Relaxed surfaces of RhZr4Te8 (P-3m1)

Miller indices refer to the conventional cell with roughly a = 8.0 Å, c = 6.6 Å. A slab's termination, or an adsorbate's site, needn't be the most stable one. Unless it was free, the lattice is the bulk crystal's, which may come from another functional.

A (0001) slab with F added as an adsorbate (1 F, 4 Rh, 32 Te and 16 Zr atoms), relaxed in r2SCAN with the first 27 atoms held:
53
Lattice="7.9675 0 0 0 13.8001 0 0 0 28.2463" pbc="T T F"
Rh 0 0.026 7.089
Te 0 2.534 7.667
Te 2.133 12.517 7.668
Te 5.835 12.517 7.668
Te 2.011 5.813 7.793
Te 5.956 5.813 7.793
Te 3.984 9.142 7.784
Te 0 9.214 7.824
Te 3.984 2.297 7.853
Zr 0 -0.001 9.511
Zr 1.962 3.512 9.548
Zr 6.005 3.512 9.548
Zr 3.984 13.734 9.549
Zr 0 6.903 9.573
Zr 3.984 6.908 9.618
Zr 2.031 10.331 9.571
Zr 5.937 10.331 9.571
Te 1.989 1.154 11.302
Te 5.978 1.154 11.302
Te 0 11.501 11.322
Te 3.984 11.499 11.35
Te 0 4.611 11.353
Te 3.984 4.592 11.377
Te 1.976 8.061 11.396
Te 5.991 8.061 11.396
Rh 3.984 6.893 12.841
Rh 0 0.007 12.906
Te 2.007 12.661 14.344
Te 0.041 2.305 14.366
Te 4.016 2.312 14.404
Te 7.929 9.189 14.427
Te 5.955 12.631 14.361
Te 1.971 5.743 14.454
Te 5.929 5.779 14.479
Te 3.96 9.149 14.46
Zr 0.004 0.005 16.136
Zr 1.93 10.391 16.146
Zr 3.996 0.015 16.173
Zr 2.06 3.41 16.219
Zr 6.029 3.407 16.166
Zr 7.963 6.938 16.229
Zr 5.971 10.373 16.195
Zr 3.914 6.863 16.349
Te 0.057 4.612 17.945
Te 3.956 11.513 17.926
Te 1.976 1.091 17.955
Te 6.011 1.109 17.955
Te 7.932 11.549 17.962
Te 4.093 4.33 18.075
Te 5.961 8.088 18.108
Te 1.796 8.272 18.073
Rh 3.809 6.815 18.862
F 2.444 6.005 19.99

A (0001) slab with F added as an adsorbate (1 F, 4 Rh, 32 Te and 16 Zr atoms), relaxed in r2SCAN with the first 27 atoms held:
53
Lattice="7.9675 0 0 0 13.8001 0 0 0 28.2463" pbc="T T F"
Rh 0 0.026 7.089
Te 0 2.534 7.667
Te 2.133 12.517 7.668
Te 5.835 12.517 7.668
Te 2.011 5.813 7.793
Te 5.956 5.813 7.793
Te 3.984 9.142 7.784
Te 0 9.214 7.824
Te 3.984 2.297 7.853
Zr 0 -0.001 9.511
Zr 1.962 3.512 9.548
Zr 6.005 3.512 9.548
Zr 3.984 13.734 9.549
Zr 0 6.903 9.573
Zr 3.984 6.908 9.618
Zr 2.031 10.331 9.571
Zr 5.937 10.331 9.571
Te 1.989 1.154 11.302
Te 5.978 1.154 11.302
Te 0 11.501 11.322
Te 3.984 11.499 11.35
Te 0 4.611 11.353
Te 3.984 4.592 11.377
Te 1.976 8.061 11.396
Te 5.991 8.061 11.396
Rh 3.984 6.893 12.841
Rh 0 0.007 12.906
Te 6.049 5.8 14.312
Te 3.927 2.249 14.39
Te 0.143 2.331 14.407
Te 3.956 9.176 14.442
Te 7.943 9.23 14.403
Te 1.984 12.637 14.376
Te 5.957 12.632 14.367
Te 1.976 5.712 14.479
Zr 6.071 3.356 16.015
Zr 0.001 13.777 16.137
Zr 3.961 0.045 16.183
Zr 4.017 6.815 16.246
Zr 7.892 6.981 16.165
Zr 1.922 10.322 16.203
Zr 5.956 10.379 16.194
Zr 2.247 3.556 16.534
F 4.259 4.5 16.502
Te 5.964 1.219 17.917
Te 7.812 4.652 17.897
Te 3.96 11.492 17.926
Te 1.96 1.049 17.996
Te 7.917 11.56 17.977
Te 5.977 8.099 18.09
Te 1.804 8.162 18.08
Rh 3.814 6.628 18.613
Te 2.945 4.346 19.269

A (0001) slab (4 Rh, 32 Te and 16 Zr atoms), relaxed in r2SCAN with the first 27 atoms held:
52
Lattice="7.9675 0 0 0 13.8001 0 0 0 28.2463" pbc="T T F"
Rh 0 0.026 7.089
Te 0 2.534 7.667
Te 2.133 12.517 7.668
Te 5.835 12.517 7.668
Te 2.011 5.813 7.793
Te 5.956 5.813 7.793
Te 3.984 9.142 7.784
Te 0 9.214 7.824
Te 3.984 2.297 7.853
Zr 0 -0.001 9.511
Zr 1.962 3.512 9.548
Zr 6.005 3.512 9.548
Zr 3.984 13.734 9.549
Zr 0 6.903 9.573
Zr 3.984 6.908 9.618
Zr 2.031 10.331 9.571
Zr 5.937 10.331 9.571
Te 1.989 1.154 11.302
Te 5.978 1.154 11.302
Te 0 11.501 11.322
Te 3.984 11.499 11.35
Te 0 4.611 11.353
Te 3.984 4.592 11.377
Te 1.976 8.061 11.396
Te 5.991 8.061 11.396
Rh 3.984 6.893 12.841
Rh 0 0.007 12.906
Te 0 2.305 14.371
Te 3.982 2.29 14.392
Te 1.996 5.747 14.444
Te 5.972 5.746 14.445
Te -0.001 9.2 14.398
Te 3.984 9.199 14.427
Te 2.004 12.637 14.351
Te 5.962 12.638 14.351
Zr 7.966 13.786 16.131
Zr 2.02 3.386 16.197
Zr 5.944 3.385 16.197
Zr 3.983 6.9 16.239
Zr 0 6.961 16.197
Zr 1.952 10.366 16.178
Zr 6.016 10.366 16.179
Zr 3.982 13.797 16.168
Te 7.966 4.602 17.894
Te 3.983 11.488 17.921
Te 1.972 1.087 17.954
Te 5.993 1.086 17.953
Te 0 11.557 17.968
Te 3.984 4.368 18.077
Te 1.849 8.182 18.08
Te 6.121 8.182 18.081
Rh 3.986 6.876 18.657
